Relaxed structures from a DFT study of Al on Si's site in SiC (P63mc)

They can include metastable forms and reference structures, such as a clean host or a free molecule. Learned potentials proposed many of the starting structures, and made any amorphous part.

A periodic cell (AlC80Si79, net moment 1 μB), relaxed in HSE06:
160
Lattice="-6.1558 10.6622 0 7.6948 -2.6655 -10.0772 -12.3116 -5.3311 0" pbc="T T T"
Si -3.079 -5.334 -10.076
Si -0.002 -5.329 -10.076
Si -7.696 -2.663 -10.076
Si -4.618 -2.665 -10.076
Si 1.539 7.991 -10.075
C -6.154 -5.332 -8.187
C -3.08 -5.333 -8.187
C -7.689 -2.665 -8.187
C -4.614 -2.666 -8.187
C -1.541 -2.668 -8.187
C 1.537 -2.663 -8.188
C 4.609 -2.659 -8.19
C -9.157 0.029 -8.223
C -6.135 0.001 -8.188
C -3.073 0.001 -8.188
C -0.005 -0.013 -8.19
C 3.08 -0.009 -8.191
C 1.537 2.544 -8.235
C -10.773 2.658 -8.187
C -7.686 2.675 -8.188
C -4.617 2.668 -8.189
C -1.544 2.667 -8.189
C -6.161 5.335 -8.188
C -3.099 5.333 -8.19
C -0.079 5.359 -8.225
Si -4.616 -6.225 -7.556
Si -6.152 -3.553 -7.556
Si -3.08 -3.557 -7.556
Si -0.002 -3.552 -7.556
Si -7.683 -0.874 -7.562
Si -4.61 -0.887 -7.557
Si -1.545 -0.892 -7.554
Si 1.538 -0.886 -7.553
Si 4.624 -0.887 -7.552
Si -9.222 1.771 -7.563
Si -6.153 1.777 -7.558
Si -3.08 1.779 -7.558
Si -7.696 4.445 -7.557
Si -4.626 4.445 -7.558
Si -1.551 4.455 -7.562
Si -3.081 7.108 -7.557
Si -0.006 7.102 -7.56
Si -0.013 1.775 -7.549
Si 3.092 1.781 -7.547
Al 1.542 4.477 -7.538
C -7.694 -6.221 -5.661
C -9.233 -3.553 -5.659
C -6.155 -3.556 -5.663
C -3.078 -3.556 -5.662
C -7.692 -0.888 -5.663
C -4.615 -0.889 -5.662
C -1.54 -0.889 -5.661
C 1.539 -0.887 -5.661
C -12.312 1.771 -5.664
C -9.233 1.771 -5.665
C -6.155 1.777 -5.663
C -3.079 1.778 -5.664
C -0.001 1.777 -5.658
C -10.773 4.439 -5.663
C -7.696 4.442 -5.662
C -4.619 4.443 -5.663
C -1.542 4.443 -5.663
C -6.157 7.109 -5.663
C -3.079 7.108 -5.663
C -10.772 -0.895 -5.576
Si -9.234 -5.33 -5.036
Si -6.155 -5.333 -5.038
Si -10.774 -2.66 -5.02
Si -7.693 -2.663 -5.039
Si -4.617 -2.666 -5.04
Si -1.54 -2.666 -5.038
Si -12.309 -0.01 -5.026
Si -9.237 -0.009 -5.027
Si -6.156 0 -5.04
Si -3.078 0.002 -5.04
Si 0 0 -5.035
Si -10.772 2.658 -5.042
Si -7.696 2.662 -5.042
Si -4.617 2.666 -5.042
Si -1.541 2.668 -5.039
Si -9.235 5.329 -5.04
Si -6.157 5.331 -5.04
Si -3.078 5.33 -5.039
Si -4.617 7.997 -5.038
Si -1.537 7.991 -5.04
C -9.233 -5.33 -3.151
C -4.62 -2.666 -3.153
C -3.078 0.003 -3.153
C -13.848 2.664 -3.153
C -10.772 2.663 -3.151
C -7.696 2.665 -3.152
C -4.615 2.666 -3.152
C -9.236 5.33 -3.151
C -6.157 5.333 -3.151
C -7.697 7.997 -3.151
C -4.616 7.998 -3.151
C -10.773 -2.677 -3.132
C -7.695 -2.665 -3.149
C -12.319 0.002 -3.135
C -9.226 0.002 -3.135
C -6.155 0.002 -3.149
C 0 -0.002 -3.148
C -1.539 2.666 -3.149
C -12.312 5.331 -3.15
C -3.079 5.332 -3.15
Si -10.772 -4.448 -2.51
Si -7.694 -4.442 -2.519
Si -12.311 -1.778 -2.514
Si -9.235 -1.778 -2.514
Si -6.157 -1.776 -2.52
Si -3.083 -1.774 -2.526
Si -13.853 0.89 -2.513
Si -10.773 0.886 -2.516
Si -7.693 0.889 -2.515
Si -4.617 0.89 -2.521
Si -1.539 0.889 -2.518
Si -15.384 3.556 -2.523
Si -12.31 3.553 -2.521
Si -9.235 3.553 -2.521
Si -6.157 3.553 -2.53
Si -3.077 3.555 -2.52
Si -10.774 6.22 -2.52
Si -7.698 6.221 -2.522
Si -4.616 6.221 -2.52
Si -6.156 8.884 -2.516
C -10.772 -4.447 -0.618
C -12.312 -1.778 -0.619
C -9.235 -1.777 -0.62
C -6.159 -1.774 -0.625
C -13.852 0.891 -0.619
C -10.773 0.889 -0.621
C -7.694 0.89 -0.62
C -4.618 0.891 -0.626
C -1.538 0.888 -0.623
C -6.156 3.544 -0.637
C -15.379 3.559 -0.639
C -12.308 3.556 -0.626
C -9.234 3.555 -0.625
C -3.077 3.555 -0.624
C -13.849 6.223 -0.625
C -10.773 6.222 -0.625
C -7.698 6.221 -0.629
C -4.615 6.221 -0.628
C -9.245 8.891 -0.64
C -6.156 8.883 -0.624
Si -9.236 0 0.001
Si -6.156 0.003 0.001
Si -3.078 0.001 -0.003
Si -16.916 2.674 0.001
Si -13.848 2.669 0
Si -10.772 2.666 0
Si -7.696 2.668 -0.001
Si -4.615 2.67 -0.003
Si -1.538 2.665 0.001
Si -15.386 5.33 0
Si -12.311 5.333 -0.001
Si -9.234 5.333 -0.001
Si -6.156 5.334 -0.018
Si -10.776 8.001 -0.001
Si -7.707 8.005 -0.002

A periodic cell (AlC80Si79, charge -1), relaxed in HSE06:
160
Lattice="-6.1558 10.6622 0 7.6948 -2.6655 -10.0772 -12.3116 -5.3311 0" pbc="T T T"
Si -3.08 -5.335 -10.075
Si -4.619 -2.665 -10.075
Si -1.539 -2.667 -10.076
Si -9.223 0.006 -10.066
Si -6.155 0.003 -10.075
Si -3.075 0.001 -10.076
Si 0.003 -0.001 -10.076
Si 6.154 -0.001 -10.075
Si -7.692 2.664 -10.075
Si -1.534 2.668 -10.074
Si 1.539 2.654 -10.066
Si 4.612 2.668 -10.072
Si -0.01 5.336 -10.066
Si 1.539 7.99 -10.072
C -6.156 -5.331 -8.186
C -3.081 -5.333 -8.186
C -7.696 -2.665 -8.186
C -4.617 -2.666 -8.186
C -1.543 -2.671 -8.187
C 1.538 -2.666 -8.188
C 4.611 -2.655 -8.188
C -9.159 0.042 -8.216
C -6.137 0.001 -8.187
C -3.072 0 -8.187
C -0.008 -0.015 -8.187
C 3.085 -0.01 -8.188
C 1.538 2.582 -8.216
C -10.773 2.663 -8.186
C -7.685 2.681 -8.187
C -4.614 2.667 -8.189
C -1.537 2.666 -8.188
C -6.159 5.335 -8.187
C -3.095 5.331 -8.189
C -0.073 5.371 -8.217
Si -4.619 -6.226 -7.558
Si -6.161 -3.552 -7.559
Si -3.081 -3.558 -7.557
Si 0 -3.553 -7.558
Si -7.694 -0.874 -7.566
Si -4.61 -0.887 -7.558
Si -1.538 -0.894 -7.558
Si 1.54 -0.888 -7.56
Si 4.614 -0.89 -7.559
Si -9.221 1.769 -7.566
Si -6.153 1.778 -7.56
Si -3.071 1.78 -7.56
Si 0.013 1.77 -7.566
Si 3.064 1.772 -7.566
Si -7.694 4.446 -7.558
Si -4.621 4.445 -7.559
Al 1.539 4.442 -7.553
Si -1.538 4.456 -7.567
Si -3.078 7.108 -7.56
Si -0.011 7.098 -7.566
C -7.695 -6.22 -5.662
C -9.236 -3.554 -5.663
C -6.157 -3.555 -5.663
C -3.078 -3.555 -5.662
C -7.695 -0.886 -5.663
C -4.615 -0.888 -5.663
C -1.538 -0.89 -5.662
C 1.539 -0.889 -5.663
C -12.313 1.774 -5.663
C -9.232 1.775 -5.664
C -6.154 1.778 -5.663
C -3.077 1.777 -5.665
C 0.002 1.776 -5.662
C -10.773 4.442 -5.662
C -7.694 4.443 -5.662
C -4.618 4.443 -5.663
C -1.539 4.444 -5.663
C -6.155 7.108 -5.662
C -3.078 7.108 -5.663
C -10.773 -0.889 -5.57
Si -6.157 -5.332 -5.041
Si -10.773 -2.653 -5.029
Si -7.7 -2.663 -5.046
Si -4.619 -2.666 -5.042
Si -1.539 -2.666 -5.038
Si -12.301 -0.007 -5.029
Si -9.245 -0.007 -5.03
Si -6.159 -0.001 -5.042
Si -3.077 0.002 -5.042
Si 0.002 0.003 -5.04
Si 3.077 0.005 -5.042
Si -10.773 2.659 -5.045
Si -7.698 2.662 -5.042
Si -4.615 2.665 -5.042
Si -1.534 2.668 -5.044
Si -9.234 5.329 -5.039
Si -6.156 5.331 -5.038
Si -3.074 5.33 -5.04
Si -4.615 7.997 -5.038
Si -1.535 7.993 -5.042
C -9.234 -5.33 -3.152
C -7.696 -2.665 -3.152
C -4.619 -2.666 -3.154
C -6.154 0.001 -3.15
C -3.077 0.002 -3.154
C -13.849 2.665 -3.152
C -10.772 2.664 -3.151
C -7.694 2.664 -3.153
C -4.614 2.665 -3.154
C -1.538 2.666 -3.15
C -12.312 5.331 -3.151
C -9.234 5.33 -3.15
C -6.156 5.331 -3.15
C -7.696 7.996 -3.15
C -10.773 -2.677 -3.133
C -12.321 0.005 -3.133
C -9.225 0.004 -3.134
C 0 -0.002 -3.149
C -3.079 5.332 -3.149
C -4.616 7.997 -3.15
Si -10.773 -4.446 -2.512
Si -7.696 -4.441 -2.521
Si -12.31 -1.777 -2.515
Si -9.236 -1.777 -2.516
Si -6.158 -1.777 -2.521
Si -3.081 -1.775 -2.523
Si -13.853 0.89 -2.512
Si -10.773 0.886 -2.516
Si -7.693 0.889 -2.514
Si -4.616 0.889 -2.521
Si -1.537 0.889 -2.519
Si -15.385 3.556 -2.522
Si -12.31 3.552 -2.52
Si -9.233 3.552 -2.519
Si -6.155 3.551 -2.523
Si -3.077 3.555 -2.519
Si -10.772 6.219 -2.519
Si -7.694 6.219 -2.514
Si -4.617 6.22 -2.513
Si -6.156 8.884 -2.513
C -10.772 -4.447 -0.618
C -12.313 -1.778 -0.619
C -9.235 -1.779 -0.62
C -6.158 -1.776 -0.626
C -13.853 0.891 -0.618
C -10.773 0.889 -0.62
C -7.693 0.887 -0.62
C -4.617 0.888 -0.627
C -1.539 0.888 -0.624
C -6.155 3.545 -0.639
C -15.38 3.559 -0.637
C -12.308 3.554 -0.625
C -9.232 3.553 -0.624
C -3.078 3.554 -0.624
C -13.849 6.222 -0.625
C -10.772 6.22 -0.625
C -7.694 6.22 -0.624
C -4.618 6.22 -0.623
C -9.242 8.889 -0.639
C -6.156 8.883 -0.623
Si -7.695 -2.665 0.001
Si -6.155 0 0
Si -3.079 -0.002 0
Si -4.618 2.665 0
Si -12.309 5.332 -0.001
Si -10.773 7.999 -0.001

A periodic cell (AlC80Si79, charge -1), relaxed in HSE06:
160
Lattice="-6.1558 10.6622 0 7.6948 -2.6655 -10.0772 -12.3116 -5.3311 0" pbc="T T T"
Si -3.079 -5.336 -10.076
Si -4.619 -2.666 -10.076
Si -9.223 0.005 -10.067
Si -6.154 0.002 -10.076
Si 6.154 -0.002 -10.076
Si -7.692 2.663 -10.076
Si -1.534 2.666 -10.075
Si 1.539 2.653 -10.067
Si 4.612 2.667 -10.073
Si -0.01 5.335 -10.067
Si 1.539 7.989 -10.072
C -6.156 -5.333 -8.187
C -3.081 -5.334 -8.187
C -7.696 -2.666 -8.187
C -4.617 -2.667 -8.187
C -1.543 -2.672 -8.187
C 1.538 -2.667 -8.189
C 4.611 -2.657 -8.189
C -9.159 0.041 -8.217
C -6.137 0 -8.188
C -3.072 -0.002 -8.188
C -0.008 -0.016 -8.188
C 3.085 -0.011 -8.189
C 1.538 2.581 -8.217
C -10.773 2.661 -8.186
C -7.685 2.68 -8.187
C -4.614 2.666 -8.19
C -1.537 2.665 -8.189
C -6.159 5.334 -8.188
C -3.095 5.33 -8.19
C -0.073 5.37 -8.217
Si -4.619 -6.227 -7.559
Si -6.161 -3.554 -7.559
Si -3.081 -3.559 -7.558
Si 0 -3.554 -7.559
Si -7.694 -0.875 -7.567
Si -4.61 -0.888 -7.559
Si -1.538 -0.895 -7.559
Si 1.54 -0.89 -7.561
Si 4.614 -0.891 -7.56
Si -9.221 1.768 -7.567
Si -6.153 1.777 -7.56
Si -3.071 1.779 -7.561
Si 0.013 1.769 -7.567
Si 3.064 1.771 -7.567
Si -7.693 4.445 -7.558
Si -4.621 4.444 -7.56
Al 1.539 4.441 -7.554
Si -1.538 4.455 -7.567
Si -3.078 7.107 -7.561
Si -0.011 7.096 -7.567
C -7.695 -6.222 -5.663
C -9.236 -3.555 -5.664
C -6.157 -3.556 -5.664
C -3.078 -3.556 -5.663
C -7.695 -0.887 -5.664
C -4.615 -0.89 -5.663
C -1.538 -0.891 -5.663
C 1.539 -0.89 -5.664
C -12.313 1.773 -5.664
C -9.232 1.774 -5.664
C -6.154 1.776 -5.664
C -3.076 1.776 -5.666
C 0.002 1.775 -5.663
C -10.773 4.44 -5.663
C -7.694 4.442 -5.663
C -4.617 4.442 -5.664
C -1.539 4.443 -5.664
C -6.155 7.107 -5.663
C -3.078 7.107 -5.664
C -10.773 -0.89 -5.571
Si -6.157 -5.333 -5.042
Si -10.773 -2.655 -5.03
Si -7.7 -2.664 -5.046
Si -4.619 -2.667 -5.042
Si -1.539 -2.667 -5.039
Si -12.301 -0.008 -5.03
Si -9.245 -0.008 -5.031
Si -6.159 -0.002 -5.042
Si -3.076 0 -5.042
Si 0.002 0.002 -5.04
Si 3.078 0.004 -5.042
Si -10.773 2.658 -5.046
Si -7.698 2.661 -5.043
Si -4.615 2.664 -5.043
Si -1.534 2.667 -5.045
Si -9.234 5.328 -5.04
Si -6.155 5.33 -5.038
Si -3.074 5.329 -5.041
Si -4.615 7.996 -5.039
Si -1.535 7.992 -5.042
C -9.234 -5.331 -3.153
C -7.696 -2.666 -3.152
C -4.619 -2.667 -3.155
C -6.154 0 -3.151
C -3.077 0.001 -3.155
C -13.849 2.664 -3.152
C -10.772 2.663 -3.152
C -7.694 2.663 -3.153
C -4.614 2.664 -3.155
C -1.538 2.664 -3.151
C -12.311 5.33 -3.151
C -9.234 5.329 -3.151
C -6.156 5.33 -3.151
C -7.696 7.995 -3.151
C -4.616 7.996 -3.151
C -10.773 -2.678 -3.134
C -12.321 0.003 -3.134
C -9.225 0.003 -3.135
C 0 -0.004 -3.149
C -3.079 5.331 -3.149
Si -10.773 -4.447 -2.512
Si -7.695 -4.443 -2.521
Si -12.31 -1.778 -2.516
Si -9.236 -1.778 -2.517
Si -6.158 -1.778 -2.522
Si -3.081 -1.776 -2.524
Si -13.853 0.888 -2.512
Si -10.773 0.885 -2.517
Si -7.693 0.888 -2.514
Si -4.616 0.888 -2.521
Si -1.537 0.888 -2.519
Si -6.155 3.549 -2.523
Si -15.385 3.555 -2.523
Si -12.31 3.551 -2.521
Si -9.233 3.551 -2.52
Si -3.077 3.554 -2.52
Si -10.772 6.218 -2.52
Si -7.694 6.218 -2.514
Si -4.617 6.219 -2.514
Si -6.156 8.883 -2.514
C -10.772 -4.448 -0.619
C -12.313 -1.779 -0.62
C -9.235 -1.78 -0.621
C -6.158 -1.777 -0.627
C -13.853 0.89 -0.619
C -10.773 0.887 -0.62
C -7.693 0.886 -0.621
C -4.617 0.887 -0.628
C -1.539 0.887 -0.624
C -6.155 3.544 -0.639
C -15.38 3.558 -0.638
C -12.308 3.553 -0.626
C -9.232 3.552 -0.625
C -3.078 3.553 -0.624
C -13.849 6.221 -0.626
C -10.772 6.219 -0.626
C -7.694 6.218 -0.625
C -4.618 6.219 -0.623
C -9.242 8.888 -0.64
C -6.156 8.882 -0.623
Si -7.695 -2.666 0
Si -9.234 -0.003 0
Si -6.155 -0.001 -0.001
Si -3.079 -0.003 -0.001
Si -10.769 2.665 0
Si -7.691 2.663 0.001
Si -4.618 2.664 -0.001
Si -12.309 5.331 -0.002
Si -10.773 7.998 -0.001
